Relaxed point defects in IrO3 (R-3c)

Each is one defect in a periodic cell, named by the atoms that it adds and removes. Nearby atoms may have rearranged, and its site needn't be the most stable one. Unless it was free, the lattice is the bulk crystal's, which may come from another functional.

One interstitial Li atom (Ir16LiO48), relaxed in PBEsol with the lattice free:
65
Lattice="4.8215 8.351 0 4.8215 -8.351 0 0 5.5673 -8.5075" pbc="T T T"
O 7.944 2.798 -7.462
O 0.856 4.25 -7.462
O 5.658 9.662 -7.462
O 5.57 -1.38 -7.444
O 3.247 0.044 -7.444
O 5.641 1.344 -7.444
O 3.155 2.786 -7.44
O 5.63 4.224 -7.439
O 3.248 5.54 -7.439
O 8.062 5.52 -7.44
O 5.579 6.945 -7.439
O 3.241 8.403 -7.44
Li 4.819 11.137 -6.838
Ir 4.819 0.003 -6.367
Ir 2.448 4.201 -6.372
Ir 7.191 4.201 -6.372
Ir 4.819 8.308 -6.372
O 3.986 -1.343 -5.31
O 6.401 -0.046 -5.31
O 4.07 1.397 -5.31
O 1.563 2.848 -5.322
O 6.397 2.84 -5.313
O 3.999 4.138 -5.301
O 8.804 4.111 -5.322
O 1.667 5.569 -5.313
O 6.469 5.576 -5.301
O 3.989 6.996 -5.301
O 6.394 8.301 -5.313
O 4.09 9.75 -5.322
Ir 4.819 -5.565 -4.204
Ir 2.409 -1.389 -4.24
Ir 7.23 -1.389 -4.24
Ir 4.819 2.786 -4.24
O 5.579 -4.175 -3.174
O 3.238 -2.737 -3.182
O 5.646 -1.43 -3.188
O 3.166 0.003 -3.188
O 7.982 0.003 -3.182
O 0.821 1.434 -3.174
O 5.646 1.434 -3.188
O 3.238 2.742 -3.182
O 8.058 2.749 -3.174
O 5.568 4.177 -3.179
O 3.239 5.618 -3.179
O 5.651 6.914 -3.179
Ir 4.819 -2.775 -2.126
Ir 2.414 1.392 -2.126
Ir 7.225 1.391 -2.126
Ir 4.819 5.57 -2.117
O 4.002 -4.129 -1.067
O 6.398 -2.831 -1.061
O 4.063 -1.388 -1.064
O 6.401 0.043 -1.064
O 1.576 0.052 -1.061
O 3.993 1.352 -1.064
O 8.806 1.36 -1.067
O 1.65 2.776 -1.067
O 6.484 2.787 -1.061
O 3.977 4.224 -1.064
O 6.406 5.513 -1.064
O 4.075 6.972 -1.064
Ir 4.816 -8.319 -0.012
Ir 2.436 -4.185 -0.012
Ir 7.206 -4.191 -0.012
Ir 4.819 0.003 -0.01
